Relaxed crystal structures

LiBO2 (Pmc21), relaxed in r2SCAN:
{"group": "Pmc2_1", "cell": {"a": 2.547, "b": 5.196, "c": 4.339}, "sites": [["B", "2a", 0, 0.1398, 0], ["O", "2a", 0, 0.1029, 0.3352], ["O", "2b", 0.5, 0.2913, 0.9219], ["Li", "2b", 0.5, 0.3387, 0.4787]]}

LiBO2 (Cmc21), relaxed in r2SCAN:
{"group": "Cmc2_1", "cell": {"a": 2.523, "b": 10.133, "c": 4.324}, "sites": [["Li", "4a", 0, 0.1804, 0], ["B", "4a", 0, 0.4286, 0.0321], ["O", "4a", 0, 0.1529, 0.4565], ["O", "4a", 0, 0.4489, 0.3658]]}

LiBO2 (C222), relaxed in r2SCAN:
{"group": "C222", "cell": {"a": 4.215, "b": 10.023, "c": 3.993}, "sites": [["B", "2a", 0, 0, 0], ["B", "4h", 0, 0.1674, 0.5], ["Li", "2c", 0.5, 0, 0.5], ["Li", "4g", 0, 0.3213, 0], ["O", "8l", 0.1775, 0.0886, 0.2337], ["O", "4k", 0.25, 0.25, 0.6596]]}
